Relaxed surfaces of InBi3O6 (Ia-3)

Miller indices refer to the conventional cell with roughly a = 10.9 Å. A slab's termination, or an adsorbate's site, needn't be the most stable one. Unless it was free, the lattice is the bulk crystal's, which may come from another functional.

A (110) slab (24 Bi, 8 In and 48 O atoms), relaxed in r2SCAN+rVV10 with the first 34 atoms held:
80
Lattice="9.4085 0 0 -3.1362 8.8704 0 0 0 28.49" pbc="T T F"
O 4.083 2.544 11.325
O 8.461 1.891 11.44
In 6.272 2.218 11.383
In 0 6.653 11.383
O 2.189 6.866 11.637
Bi 2.912 4.594 11.657
O -0.623 8.754 11.694
O 5.65 0.897 13.047
Bi -0.224 3.485 13.028
O 6.801 3.505 13.104
O 5.65 8.09 13.248
Bi 3.361 1.426 13.303
Bi 6.497 5.861 13.303
O -0.529 5.806 13.358
O 4.174 5.363 13.502
O 2.099 3.408 13.559
Bi 3.361 7.603 13.578
O 2.189 0.114 14.912
Bi 6.497 2.059 14.949
O -0.529 2.135 14.969
In 0 0 15.224
In 3.136 4.435 15.224
O 2.099 6.39 15.166
O 4.174 2.48 15.281
O 6.801 6.736 15.478
Bi -0.224 6.811 15.498
O 4.083 8.757 15.535
Bi 2.912 1.267 16.869
O 2.099 3.508 16.945
O 4.174 5.462 16.888
Bi -0.224 3.009 17.144
O 6.801 3.065 17.089
Bi 2.912 7.444 17.144
O 0.623 0.781 17.199
O 5.408 4.689 7.309
Bi 0.672 6.644 7.477
O 8.587 2.004 7.647
O 2.804 6.866 7.603
O -0.842 8.552 7.72
Bi 5.991 2.566 7.837
In 0.468 0.481 7.876
O 1.336 4.587 8.044
In 3.431 4.724 7.976
O 3.835 2.661 8.196
Bi 6.392 5.799 9.076
O 5.649 8.02 9.112
Bi -0.139 3.358 9.28
O 0.84 7.223 9.449
Bi 3.376 1.032 9.589
O 5.811 1.019 9.561
O 1.204 1.717 9.62
O 6.59 3.577 9.643
Bi 3.207 7.683 9.654
O 4.37 5.555 9.78
O -2.196 6.382 11.13
O 0.65 4.547 11.16
Bi -2.864 8.837 11.223
O -0.573 5.346 17.246
O 0.637 7.966 17.306
Bi 6.462 5.322 17.391
Bi 3.194 4.34 18.77
O 6.489 0.079 18.884
O 3.98 1.984 18.929
O 2.127 6.248 18.981
In 0.042 6.603 19.01
O -2.096 6.885 19.139
In 6.179 2.205 19.198
Bi 6.015 8.768 19.233
O 8.359 2.366 19.338
O 5.87 4.345 19.537
O 1.811 3.392 20.171
O 0.559 8.204 20.345
O -0.59 5.11 20.432
O 1.058 0.788 20.614
O 5.061 7.23 20.598
Bi 3.183 1.341 20.838
Bi 2.764 8.103 20.752
Bi 6.631 5.771 20.893
Bi -0.035 3.135 21.011
O 5.707 1.34 21.108

A (111) slab (48 Bi, 16 In and 96 O atoms), relaxed in r2SCAN+rVV10 with the first 68 atoms held:
160
Lattice="15.364 0 0 7.682 13.3057 0 0 0 25.9437" pbc="T T F"
O 9.859 0.897 10.781
O 3.529 4.319 10.781
O 9.658 8.09 10.781
O 13.245 0.93 10.875
O 1.865 1.37 10.875
O 7.936 11.005 10.875
Bi 15.089 2.376 11.179
Bi 13.718 5.703 11.179
Bi 18.93 9.029 11.179
Bi 13.444 11.88 11.179
Bi 21.126 11.88 11.179
Bi 9.877 12.356 11.179
In 3.841 2.218 11.404
In 11.523 2.218 11.404
In 7.682 8.87 11.404
In 15.364 8.87 11.404
Bi 7.957 2.059 11.628
Bi 5.487 5.385 11.628
Bi 9.603 5.861 11.628
Bi 17.285 5.861 11.628
Bi 11.798 8.712 11.628
Bi 17.01 12.038 11.628
O 5.817 3.065 11.933
O 9.801 3.505 11.933
O 7.428 6.736 11.933
O 4.153 0.116 12.026
O 13.187 3.538 12.026
O 5.706 9.651 12.026
O 11.777 6.44 12.351
O 15.307 6.916 12.441
O 19.263 6.979 12.351
O 17.086 9.798 12.441
O 13.7 9.898 12.441
O 15.052 13.192 12.351
O 15.422 1.955 13.502
O 9.346 12.278 13.502
O 21.324 12.378 13.502
O 11.466 1.891 13.593
O 3.587 2.431 13.593
O 7.994 8.984 13.593
O 17.541 5.332 13.917
O 11.211 8.754 13.917
O 17.34 12.525 13.917
O 7.936 2.135 14.011
O 5.563 5.365 14.011
O 9.547 5.806 14.011
Bi 3.566 0.159 14.316
Bi 5.762 3.009 14.316
Bi 13.444 3.009 14.316
Bi 9.877 3.485 14.316
Bi 7.407 6.811 14.316
Bi 6.036 10.138 14.316
In 0 0 14.54
In 7.682 0 14.54
In 3.841 6.653 14.54
In 11.523 6.653 14.54
Bi 17.01 3.168 14.764
Bi 15.639 6.494 14.764
Bi 13.169 9.821 14.764
Bi 9.603 10.297 14.764
Bi 17.285 10.297 14.764
Bi 19.48 13.147 14.764
O 13.499 7.5 15.069
O 17.483 7.94 15.069
O 15.11 11.171 15.069
O 5.706 0.781 15.163
O 11.835 4.551 15.163
O 5.505 7.973 15.163
O 5.989 3.435 7.297
O 9.395 3.47 7.297
O 7.662 6.401 7.297
O 15.898 6.455 8.045
O 13.005 9.616 8.045
O 17.189 10.541 8.045
Bi 5.99 1.444 8.116
O 17.385 3.641 8.09
In 7.682 4.435 8.091
Bi 11.118 4.465 8.116
Bi 5.938 7.396 8.116
Bi 13.479 7.536 8.127
Bi 17.462 7.905 8.127
O 9.824 9.735 8.09
Bi 15.151 11.17 8.127
O 18.883 13.236 8.09
Bi 13.059 0.931 8.581
Bi 9.509 1.331 8.565
Bi 1.958 1.531 8.581
Bi 4.08 4.405 8.565
In 15.546 4.507 8.592
O 18.977 6.522 8.582
O 11.524 6.916 8.582
Bi 9.457 7.57 8.565
Bi 8.028 10.844 8.581
In 11.495 10.895 8.592
In 19.052 11.209 8.592
O 15.591 13.174 8.582
O 15.237 2.268 8.857
O 21.145 12.062 8.857
O 9.71 12.281 8.857
O 13.57 5.068 9.008
O 19.554 9.218 9.008
O 12.968 12.325 9.008
O 4.169 1.944 9.293
O 11.596 2.638 9.293
O 7.281 8.723 9.293
O 7.413 2.466 9.354
O 9.522 5.187 9.354
O 6.111 5.653 9.354
O 13.797 7.868 10.231
O 17.016 8.015 10.231
O 15.279 10.729 10.231
O 15.745 4.455 10.775
O 11.35 10.749 10.775
O 18.998 11.408 10.775
O 14.983 4.416 15.169
O 19.412 10.768 15.169
O 11.696 11.427 15.169
O 13.712 0.855 15.713
O 1.567 1.003 15.713
O 7.767 11.448 15.713
O 9.253 3.217 16.589
O 5.842 3.684 16.589
O 7.951 6.405 16.589
O 8.083 0.147 16.651
O 3.768 6.232 16.651
O 11.195 6.927 16.651
O 17.158 3.802 16.936
O 10.078 9.851 16.936
O 18.856 12.958 16.936
O 15.491 6.602 17.087
O 13.337 9.895 17.087
O 17.265 10.114 17.087
Bi 5.907 1.301 17.379
O 3.84 1.955 17.361
O 11.751 2.348 17.361
In 15.183 4.363 17.352
Bi 11.284 4.465 17.379
Bi 13.406 7.34 17.363
Bi 5.855 7.54 17.379
Bi 17.669 7.94 17.363
O 7.455 9.002 17.361
In 19.358 10.967 17.352
In 11.551 11.281 17.352
Bi 15.018 11.332 17.363
Bi 13.266 0.966 17.816
Bi 1.885 1.334 17.816
Bi 9.426 1.474 17.828
Bi 4.246 4.405 17.828
Bi 9.374 7.426 17.828
Bi 7.895 11.006 17.816
O 14.83 2.416 17.899
In 7.682 4.435 17.853
O 13.343 5.23 17.854
O 19.528 8.94 17.854
O 21.221 11.635 17.899
O 13.222 12.441 17.854
O 10.041 12.56 17.899
O 7.702 2.469 18.646
O 5.969 5.401 18.646
O 9.375 5.436 18.646

A (201) slab (60 Bi, 20 In and 120 O atoms), relaxed in r2SCAN+rVV10 with the first 72 atoms held:
200
Lattice="10.864 0 0 0 24.2927 0 0 0 26.2587" pbc="T T F"
O 1.438 5.629 10.985
O 9.426 17.775 10.985
O 6.429 5.395 11.27
O 6.429 11.467 11.273
O 4.435 17.542 11.27
O 4.435 23.613 11.273
O 9.508 11.898 11.397
O 1.356 24.044 11.397
O 9.508 5.753 11.54
O 1.356 17.899 11.54
Bi 0 3.818 11.567
O 1.438 11.379 11.631
Bi 0 15.964 11.567
O 9.426 23.525 11.631
Bi 2.716 9.369 11.741
Bi 8.148 21.516 11.741
Bi 8.148 10.065 12.089
Bi 2.716 22.211 12.089
O 6.87 8.055 12.199
O 3.994 20.202 12.199
O 6.789 1.535 12.289
Bi 5.432 3.47 12.262
O 4.076 13.681 12.289
Bi 5.432 15.616 12.262
O 4.076 7.537 12.432
O 6.789 19.683 12.432
O 9.867 1.893 12.559
O 0.997 7.967 12.556
O 0.997 14.039 12.559
O 9.867 20.113 12.556
O 3.994 1.659 12.844
O 6.87 13.806 12.844
In 0 0 13.129
In 5.432 0 13.129
Bi 2.327 6.073 13.129
Bi 7.759 6.073 13.129
In 0 12.146 13.129
In 5.432 12.146 13.129
Bi 3.105 18.22 13.129
Bi 8.537 18.22 13.129
O 3.994 10.487 13.415
O 6.87 22.634 13.415
O 0.997 4.179 13.702
O 9.867 10.254 13.7
O 9.867 16.326 13.702
O 0.997 22.4 13.7
O 4.076 4.61 13.827
O 6.789 16.756 13.827
Bi 5.432 8.676 13.996
O 6.789 10.612 13.969
Bi 5.432 20.823 13.996
O 4.076 22.758 13.969
O 6.87 4.091 14.06
O 3.994 16.237 14.06
Bi 8.148 2.082 14.17
Bi 2.716 14.228 14.17
Bi 2.716 2.777 14.518
Bi 8.148 14.923 14.518
O 1.438 0.767 14.628
O 9.426 12.914 14.628
O 9.508 6.393 14.719
Bi 0 8.329 14.692
O 1.356 18.54 14.719
Bi 0 20.475 14.692
O 9.508 0.249 14.861
O 1.356 12.395 14.861
O 6.429 0.679 14.986
O 6.429 6.751 14.988
O 4.435 12.826 14.986
O 4.435 18.898 14.988
O 1.438 6.518 15.273
O 9.426 18.664 15.273
Bi 7.938 0.342 7.292
Bi 2.926 12.488 7.292
O 3.961 4.013 7.477
Bi 5.301 5.768 7.51
O 6.903 16.159 7.477
Bi 5.563 17.915 7.51
O 0.55 4.369 7.641
O 10.314 16.515 7.641
O 10.251 9.671 7.874
O 0.613 21.817 7.874
Bi 8.543 8.549 7.952
Bi 2.321 20.695 7.952
O 9.732 0.944 8.087
O 1.132 13.09 8.087
O 6.525 4.242 8.23
O 4.339 16.389 8.23
In 10.503 2.776 8.367
Bi 3.101 8.685 8.417
In 0.361 14.923 8.367
Bi 7.763 20.832 8.417
O 2.829 10.843 8.499
O 8.035 22.989 8.499
In 5.136 2.642 8.59
In 5.728 14.789 8.59
O 6.705 1.248 8.689
O 4.159 13.395 8.689
O 3.87 0.868 8.891
O 6.687 6.978 8.94
O 6.994 13.014 8.891
O 4.177 19.124 8.94
Bi 2.302 4.62 8.957
O 9.519 7.043 9.048
Bi 8.562 16.766 8.957
O 1.345 19.189 9.048
O 4.028 6.531 9.08
O 6.836 18.677 9.08
Bi 5.981 11.104 9.252
Bi 4.883 23.251 9.252
O 7.738 9.954 9.368
O 3.126 22.1 9.368
Bi 8.072 5.357 9.623
Bi 2.792 17.504 9.623
Bi 10.808 10.633 9.698
Bi 0.056 22.78 9.698
O 1.265 2.739 9.792
O 1.542 8.634 9.78
O 9.599 14.886 9.792
O 9.322 20.78 9.78
O 4.443 9.11 10.012
O 6.421 21.256 10.012
O 9.235 3.11 10.051
O 1.629 15.256 10.051
O 4.111 3.358 10.315
O 6.753 15.504 10.315
In 5.428 7.264 10.687
In 10.852 7.283 10.727
In 0.012 19.43 10.727
In 5.436 19.41 10.687
Bi 8.475 1.114 10.843
Bi 2.843 1.39 10.77
Bi 2.389 13.26 10.843
Bi 8.021 13.537 10.77
O 9.932 9.163 10.908
O 0.932 21.309 10.908
O 9.932 2.984 15.351
Bi 8.475 11.032 15.415
O 0.932 15.13 15.351
Bi 2.389 23.179 15.415
In 10.852 4.863 15.531
Bi 2.843 10.756 15.488
In 0.012 17.009 15.531
Bi 8.021 22.902 15.488
In 5.428 4.883 15.571
In 5.436 17.029 15.571
O 4.111 8.789 15.943
O 6.753 20.935 15.943
O 4.443 3.037 16.247
O 9.235 9.036 16.208
O 6.421 15.183 16.247
O 1.629 21.183 16.208
O 1.542 3.512 16.478
O 1.265 9.407 16.467
O 9.322 15.659 16.478
O 9.599 21.554 16.467
Bi 10.808 1.513 16.561
Bi 8.072 6.789 16.636
Bi 0.056 13.659 16.561
Bi 2.792 18.935 16.636
O 7.738 2.193 16.891
O 3.126 14.339 16.891
Bi 5.981 1.042 17.006
Bi 4.883 13.189 17.006
O 9.519 5.103 17.21
O 4.028 5.616 17.178
O 1.345 17.25 17.21
O 6.836 17.762 17.178
O 6.687 5.169 17.318
Bi 2.302 7.527 17.302
O 4.177 17.315 17.318
Bi 8.562 19.673 17.302
O 3.87 11.278 17.367
O 6.994 23.425 17.367
O 6.705 10.898 17.57
O 4.159 23.044 17.57
In 5.136 9.504 17.669
In 5.728 21.65 17.669
O 2.829 1.303 17.759
Bi 3.101 3.461 17.842
O 8.035 13.45 17.759
Bi 7.763 15.607 17.842
In 10.503 9.37 17.892
In 0.361 21.516 17.892
O 6.525 7.904 18.028
O 4.339 20.05 18.028
O 9.732 11.202 18.172
O 1.132 23.349 18.172
Bi 8.543 3.598 18.307
Bi 2.321 15.744 18.307
O 10.251 2.475 18.385
O 0.613 14.622 18.385
O 0.55 7.778 18.618
O 10.314 19.924 18.618
Bi 5.301 6.378 18.749
Bi 5.563 18.524 18.749
O 3.961 8.133 18.782
O 6.903 20.28 18.782
Bi 7.938 11.805 18.966
Bi 2.926 23.951 18.966

A (110) slab (36 Bi, 12 In and 72 O atoms), relaxed in r2SCAN+rVV10 with the first 53 atoms held:
120
Lattice="9.4085 0 0 -3.1362 8.8704 0 0 0 36.172" pbc="T T F"
O 5.65 8.09 13.248
Bi 3.361 1.426 13.303
Bi 6.497 5.861 13.303
O -0.529 5.806 13.358
O 4.174 5.363 13.502
O 2.099 3.408 13.559
Bi 3.361 7.603 13.578
O 2.189 0.114 14.912
Bi 6.497 2.059 14.949
O -0.529 2.135 14.969
In 0 0 15.224
In 3.136 4.435 15.224
O 2.099 6.39 15.166
O 4.174 2.48 15.281
O 6.801 6.736 15.478
Bi -0.224 6.811 15.498
O 4.083 8.757 15.535
Bi 2.912 1.267 16.869
O 2.099 3.508 16.945
O 4.174 5.462 16.888
Bi -0.224 3.009 17.144
O 6.801 3.065 17.089
Bi 2.912 7.444 17.144
O 0.623 0.781 17.199
O -0.529 5.365 17.343
Bi 6.497 5.385 17.419
O 0.623 7.973 17.4
O 6.895 0.116 18.753
O 4.083 2.005 18.81
Bi 3.361 4.277 18.79
O -2.189 6.979 19.007
In 6.272 2.218 19.065
O 2.189 6.326 19.122
In 0 6.653 19.065
Bi 9.184 0.159 19.339
O 8.461 2.431 19.319
O 5.65 4.319 19.376
O -0.623 5.332 20.729
Bi 2.912 7.92 20.71
O 0.529 7.94 20.786
O 2.514 3.654 20.93
Bi 3.361 1.426 20.985
O 5.744 1.37 21.04
Bi 6.497 5.861 20.985
O 1.038 0.928 21.184
O 5.235 7.843 21.241
Bi 0.224 3.168 21.26
O 5.325 4.549 22.594
Bi 0.224 6.494 22.631
O 2.607 6.57 22.652
O 8.371 1.955 22.848
In 0 0 22.906
In 3.136 4.435 22.906
O 5.32 4.763 7.274
Bi 0.737 6.708 7.555
O 8.366 2.037 7.714
O 2.84 7.014 7.718
Bi 5.941 2.539 7.762
O -0.954 8.707 7.819
In 0.309 0.57 7.924
O 1.322 4.703 8.004
In 3.382 4.743 8.027
O 3.759 2.669 8.164
Bi 6.312 5.819 8.959
O 5.499 8.006 9.013
O 5.767 1.043 9.437
Bi -0.322 3.393 9.396
Bi 3.22 1.044 9.483
O 6.485 3.625 9.545
O 0.825 7.298 9.536
O 1.112 1.788 9.602
Bi 3.259 7.782 9.708
O 4.344 5.591 9.791
O -2.26 6.52 11.107
O 8.296 2.175 11.206
O 0.593 4.576 11.162
In 6.162 2.311 11.311
Bi -2.859 8.706 11.274
O 4.052 2.574 11.413
In 0.03 6.68 11.454
Bi 2.92 4.597 11.743
O -0.762 8.705 11.768
O 2.109 6.808 11.909
O 5.676 0.904 12.999
Bi -0.284 3.487 12.959
O 6.779 3.561 13.112
O -2.125 6.906 22.93
Bi 6.06 2.328 23.145
O 3.624 2.256 23.172
O 0.943 4.384 23.215
O 1.093 0.888 24.517
Bi 6.062 5.632 24.543
O 5.18 8.005 24.698
O 3.882 5.199 24.831
O 5.742 0.869 24.913
Bi -0.239 3.021 24.871
Bi 2.926 7.434 24.863
O 0.4 7.533 24.87
O 6.964 3.521 24.966
Bi 3.264 0.866 25.091
Bi -3.091 8.742 26.473
O 0.164 4.527 26.551
O 8.407 1.827 26.661
In 6.32 2.137 26.697
O 7.08 6.434 26.664
O 4.223 2.499 26.885
Bi 2.891 4.323 26.898
In -0.116 6.668 26.903
O 2.081 6.788 27.042
O -0.426 8.815 27.291
O 4.955 7.848 27.928
O 6.832 3.764 28.021
O 5.673 0.653 28.122
O 1.944 2.869 28.278
O 4.171 5.24 28.286
Bi -0.376 3.68 28.44
Bi 3.521 1.376 28.601
Bi 6.304 5.763 28.551
Bi 3.091 7.548 28.722
O -0.565 5.78 28.802

A (111) slab (72 Bi, 24 In and 144 O atoms), relaxed in r2SCAN+rVV10 with the first 80 atoms held:
240
Lattice="15.364 0 0 7.682 13.3057 0 0 0 32.2161" pbc="T T F"
O 15.422 1.955 13.502
O 9.346 12.278 13.502
O 21.324 12.378 13.502
O 11.466 1.891 13.593
O 3.587 2.431 13.593
O 7.994 8.984 13.593
O 17.541 5.332 13.917
O 11.211 8.754 13.917
O 17.34 12.525 13.917
O 7.936 2.135 14.011
O 5.563 5.365 14.011
O 9.547 5.806 14.011
Bi 3.566 0.159 14.316
Bi 5.762 3.009 14.316
Bi 13.444 3.009 14.316
Bi 9.877 3.485 14.316
Bi 7.407 6.811 14.316
Bi 6.036 10.138 14.316
In 0 0 14.54
In 7.682 0 14.54
In 3.841 6.653 14.54
In 11.523 6.653 14.54
Bi 17.01 3.168 14.764
Bi 15.639 6.494 14.764
Bi 13.169 9.821 14.764
Bi 9.603 10.297 14.764
Bi 17.285 10.297 14.764
Bi 19.48 13.147 14.764
O 13.499 7.5 15.069
O 17.483 7.94 15.069
O 15.11 11.171 15.069
O 5.706 0.781 15.163
O 11.835 4.551 15.163
O 5.505 7.973 15.163
O 15.052 4.322 15.487
O 19.459 10.875 15.487
O 11.58 11.415 15.487
O 1.722 0.928 15.578
O 13.7 1.027 15.578
O 7.625 11.351 15.578
O 9.346 3.408 16.639
O 5.96 3.508 16.639
O 7.739 6.39 16.639
O 7.994 0.114 16.729
O 3.784 6.326 16.729
O 11.269 6.866 16.729
O 17.34 3.654 17.054
O 15.618 6.57 17.147
O 9.859 9.767 17.054
O 13.245 9.801 17.147
O 17.229 10.241 17.147
O 18.893 13.19 17.054
Bi 6.036 1.267 17.452
Bi 11.248 4.594 17.452
Bi 5.762 7.444 17.452
Bi 13.444 7.444 17.452
Bi 17.559 7.92 17.452
Bi 15.089 11.247 17.452
In 7.682 4.435 17.676
In 15.364 4.435 17.676
In 11.523 11.088 17.676
In 19.205 11.088 17.676
Bi 13.169 0.95 17.901
Bi 1.921 1.426 17.901
Bi 9.603 1.426 17.901
Bi 4.116 4.277 17.901
Bi 9.328 7.603 17.901
Bi 7.957 10.929 17.901
O 15.11 2.3 18.205
O 21.181 11.935 18.205
O 9.801 12.376 18.205
O 13.388 5.216 18.299
O 19.517 8.986 18.299
O 13.187 12.409 18.299
O 4.095 2.005 18.623
O 11.58 2.544 18.623
O 7.37 8.757 18.623
O 7.625 2.48 18.714
O 9.404 5.363 18.714
O 6.018 5.462 18.714
O 6.045 3.386 7.196
O 9.409 3.542 7.196
O 7.592 6.377 7.196
In 7.682 4.435 8.04
Bi 6.027 1.519 8.106
O 17.341 3.758 8.124
Bi 11.035 4.46 8.106
Bi 5.984 7.326 8.106
O 9.948 9.715 8.124
O 18.803 13.139 8.124
Bi 12.995 0.849 8.439
Bi 1.92 1.627 8.439
Bi 13.442 7.492 8.406
Bi 17.519 7.896 8.406
Bi 8.131 10.829 8.439
Bi 15.131 11.224 8.406
O 15.843 6.521 8.48
O 13.09 9.63 8.48
O 17.159 10.46 8.48
Bi 9.483 1.264 8.571
Bi 4.035 4.461 8.571
Bi 9.528 7.581 8.571
O 15.177 2.294 8.836
In 15.523 4.501 8.841
In 11.5 10.918 8.841
In 19.069 11.193 8.841
O 21.153 11.996 8.836
O 9.763 12.321 8.836
O 4.253 2.04 9.152
O 11.471 2.663 9.152
O 18.836 6.466 9.184
O 11.546 7.066 9.184
O 7.322 8.603 9.152
O 15.71 13.08 9.184
O 13.549 5.078 9.333
O 19.556 9.195 9.333
O 12.987 12.339 9.333
O 7.426 2.541 9.352
O 9.45 5.161 9.352
O 6.169 5.604 9.352
O 12.928 0.863 10.544
O 1.966 1.678 10.544
O 13.854 7.716 10.468
O 17.119 8.14 10.468
O 8.153 10.764 10.544
O 15.119 10.755 10.468
O 9.866 1.052 10.707
O 3.66 4.236 10.707
O 9.52 8.018 10.707
O 15.733 4.211 11.013
O 11.144 10.881 11.013
O 19.215 11.519 11.013
Bi 15.09 2.155 11.21
Bi 21.317 11.991 11.21
Bi 9.685 12.466 11.21
In 3.903 2.243 11.365
In 11.47 2.259 11.365
Bi 13.776 5.556 11.417
In 7.673 8.804 11.365
Bi 19.029 9.152 11.417
Bi 13.288 11.903 11.417
In 15.364 8.87 11.513
Bi 7.911 2.081 11.613
Bi 5.529 5.414 11.613
Bi 9.606 5.81 11.613
Bi 17.402 5.949 11.586
Bi 11.815 8.566 11.586
Bi 16.875 12.096 11.586
O 3.96 0.194 11.95
O 5.853 3.019 11.979
O 13.216 3.333 11.95
O 9.823 3.559 11.979
O 7.37 6.728 11.979
O 5.87 9.779 11.95
O 11.74 6.404 12.356
O 19.312 6.965 12.356
O 15.04 13.242 12.356
O 15.619 6.981 12.499
O 13.6 9.595 12.499
O 16.873 10.036 12.499
O 13.855 7.705 19.717
O 17.128 8.146 19.717
O 15.11 10.76 19.717
O 15.688 4.499 19.86
O 11.416 10.775 19.86
O 18.988 11.337 19.86
O 13.223 0.876 20.237
O 1.829 1.416 20.237
O 7.994 11.013 20.237
O 9.83 1.102 20.266
O 3.722 4.242 20.266
O 9.494 7.962 20.266
Bi 15.135 2.354 20.603
Bi 13.853 5.645 20.63
Bi 18.913 9.175 20.63
Bi 13.326 11.792 20.63
Bi 21.122 11.931 20.603
Bi 9.835 12.327 20.603
In 15.364 8.87 20.703
Bi 17.44 5.838 20.799
Bi 11.699 8.589 20.799
Bi 16.952 12.185 20.799
In 3.779 2.192 20.851
In 11.576 2.177 20.851
In 7.691 8.937 20.851
Bi 7.956 2.28 21.006
Bi 5.679 5.275 21.006
Bi 9.411 5.75 21.006
O 7.314 0.225 21.203
O 11.513 6.221 21.203
O 4.22 6.86 21.203
O 4.022 0.199 21.509
O 13.18 3.383 21.509
O 5.844 9.723 21.509
O 5.716 2.757 21.672
O 10.118 3.572 21.672
O 7.211 6.977 21.672
O 15.609 6.986 21.748
O 13.609 9.601 21.748
O 16.874 10.025 21.748
O 15.62 1.894 22.864
O 17.741 5.402 22.883
O 11.172 8.546 22.883
O 9.195 12.137 22.864
O 21.278 12.58 22.864
O 17.179 12.663 22.883
O 15.018 4.661 23.032
O 19.182 10.675 23.032
O 11.892 11.275 23.032
O 11.575 1.772 23.064
O 3.429 2.396 23.064
O 8.042 9.138 23.064
O 7.869 2.141 23.38
O 5.601 5.42 23.38
O 9.575 5.744 23.38
In 11.659 6.548 23.375
In 19.228 6.823 23.375
In 15.205 13.24 23.375
Bi 13.563 3.171 23.646
Bi 21.2 10.16 23.646
Bi 11.329 13.28 23.646
O 13.569 7.281 23.736
O 17.638 8.111 23.736
O 14.885 11.22 23.736
Bi 5.762 2.808 23.777
Bi 10.051 3.586 23.777
Bi 15.597 6.517 23.81
Bi 7.233 6.912 23.777
Bi 13.209 9.845 23.81
Bi 17.286 10.249 23.81
O 5.705 0.678 24.093
Bi 17.019 2.916 24.11
O 11.925 4.602 24.093
O 5.416 8.026 24.093
Bi 9.38 10.415 24.11
Bi 19.693 13.281 24.11
In 0 0 24.176
O 13.637 0.893 25.02
O 1.637 1.049 25.02
O 7.772 11.364 25.02
